Relaxed point defects in Ag3AsS4 (Pmn21)

Each is one defect in a periodic cell, named by the atoms that it adds and removes. Nearby atoms may have rearranged, and its site needn't be the most stable one. Unless it was free, the lattice is the bulk crystal's, which may come from another functional.

One interstitial Cd atom (Ag18As6CdS24, charge +2), loosely relaxed in r2SCAN:
49
Lattice="0 6.9903 -6.613 7.8169 0 -6.613 -7.8169 -6.9903 -6.613" pbc="T T T"
Ag 1.849 1.999 -16.896
As -0.057 -1.31 -16.747
S -0.026 0.693 -15.848
Ag -2.089 -2.161 -13.618
Ag 5.739 4.861 -13.6
As 4.121 1.406 -13.538
Ag -0.654 0.425 -13.429
As -3.941 1.306 -13.414
Ag 0.009 -5.919 -13.289
S 2.365 2.563 -12.771
S -2.075 -4.548 -12.729
S -2.111 2.339 -12.732
S -3.783 -0.68 -12.492
S 3.944 -0.549 -12.439
S 0.166 -1.565 -12.228
Cd 1.764 0.493 -11.353
Ag 6.014 2.227 -10.401
Ag 2.897 3.036 -10.374
Ag -1.854 -4.914 -10.254
Ag -1.719 2.117 -10.242
As -0.154 -1.519 -10.009
Ag -4.114 -1.106 -9.901
Ag 3.814 5.98 -9.905
Ag 3.769 -1.279 -9.564
S -1.813 4.563 -9.47
S 5.932 4.636 -9.484
S -6.148 -2.496 -9.423
S -1.985 -2.444 -9.351
S 0.111 0.601 -9.402
S 1.641 -2.58 -9.283
S 1.69 4.772 -9.169
S -3.825 1.299 -9.08
S -3.965 -5.617 -8.987
S 3.993 1.217 -9.038
Ag -5.304 -2.19 -7.093
Ag 2.127 -1.797 -6.967
Ag -2.214 -2.221 -6.82
Ag 0.217 0.861 -6.771
As 3.968 1.36 -6.808
Ag 2.183 4.876 -6.662
S -1.856 2.364 -6.282
S 2.139 2.398 -6.16
S -5.7 -4.572 -6.1
S 4.038 -0.63 -5.905
S -0.036 -1.415 -5.694
S -0.015 5.711 -5.695
Ag 1.75 2.038 -3.707
As -0.065 -1.25 -3.498
S -0.126 0.759 -2.656

One interstitial Cd atom (Ag18As6CdS24), relaxed in r2SCAN:
49
Lattice="0 6.9903 -6.613 7.8169 0 -6.613 -7.8169 -6.9903 -6.613" pbc="T T T"
Ag 1.625 1.479 -17.271
As -0.092 -1.338 -16.74
S -0.229 0.671 -15.883
Ag -2.209 -2.191 -13.609
Ag 1.983 -1.784 -13.624
As 3.904 1.165 -13.636
As -3.834 1.312 -13.518
Ag 5.531 4.805 -13.534
Ag 0.185 0.891 -13.285
Ag 0.033 -6.013 -13.189
S -1.985 2.319 -12.917
S 2.173 2.376 -12.842
S -2.054 -4.573 -12.676
S -3.938 -0.682 -12.641
S -0.139 -1.409 -12.206
S 3.859 -1.177 -12.07
Cd 3.192 -2.977 -10.554
Ag 1.713 2.043 -10.428
Ag 6.148 2.016 -10.448
Ag -1.628 2.118 -10.45
Ag -1.948 -4.502 -10.161
Ag -5.978 -4.713 -10.146
Ag -4.115 -0.542 -10.075
As -0.251 -1.283 -10.015
Ag 3.994 5.832 -9.91
Ag 4.705 -0.499 -9.758
S 1.912 4.535 -9.453
S -6.011 -2.22 -9.409
S 6.042 4.441 -9.443
S -2.197 -2.057 -9.333
S -3.923 1.88 -9.292
S -1.535 4.55 -9.327
S 0.014 0.715 -9.171
S -3.897 -5.743 -9.084
S 1.084 -2.755 -9.069
S 3.869 1.613 -8.931
Ag 2.34 -2.139 -6.985
Ag 2.039 4.846 -6.965
Ag -2.059 -2.059 -6.821
As 3.917 1.419 -6.747
Ag -0.04 1.075 -6.51
S -5.655 -4.543 -6.272
S -2.173 2.381 -6.238
S 2.108 2.456 -6.031
S 3.924 -0.607 -5.904
S 0.126 -1.332 -5.682
S -0.082 5.587 -5.706
As 0.17 -1.3 -3.502
S 0.058 0.712 -2.597

One interstitial Cd atom (Ag18As6CdS24, charge +1, atomic moments summing to 0.7 μB), loosely relaxed in r2SCAN:
49
Lattice="0 6.9903 -6.613 7.8169 0 -6.613 -7.8169 -6.9903 -6.613" pbc="T T T"
Ag 1.857 2.088 -16.894
As -0.069 -1.303 -16.808
S -0.045 0.729 -15.991
Ag -1.997 -2.138 -13.636
Ag -0.639 0.478 -13.556
Ag 5.725 4.838 -13.614
As 4.136 1.418 -13.493
As -3.925 1.255 -13.381
Ag 0.053 -5.873 -13.255
S -2.05 -4.527 -12.708
S -2.099 2.271 -12.66
S 2.407 2.619 -12.735
S 0.325 -1.552 -12.593
S -3.763 -0.737 -12.475
S 3.917 -0.499 -12.366
Cd 1.552 0.493 -11.52
Ag 6.037 2.203 -10.372
Ag 2.849 2.912 -10.305
Ag -1.913 -4.767 -10.2
As -0.305 -1.522 -10.086
Ag -1.69 2.103 -10.137
Ag -4.037 -1.088 -9.872
Ag 3.767 5.887 -9.896
Ag 3.671 -1.305 -9.6
S -6.133 -2.467 -9.527
S -1.859 4.593 -9.493
S 5.932 4.623 -9.527
S 0.157 0.623 -9.383
S 1.544 -2.556 -9.288
S 1.65 4.704 -9.158
S -2.078 -2.465 -9.082
S -3.95 -5.724 -8.956
S 4.034 1.18 -9.004
S -3.849 1.318 -9.036
Ag -5.247 -2.158 -7.188
Ag 2.118 -1.755 -7.017
Ag 0.264 0.864 -6.805
As 4.008 1.356 -6.789
Ag 2.187 4.859 -6.669
Ag -2.271 -2.25 -6.588
S -1.823 2.36 -6.261
S -5.648 -4.552 -6.109
S 2.176 2.386 -6.132
S 4.037 -0.636 -5.887
S -0.029 5.719 -5.761
S -0.024 -1.397 -5.676
Ag 1.806 2.037 -3.67
As -0.073 -1.258 -3.484
S -0.082 0.751 -2.635
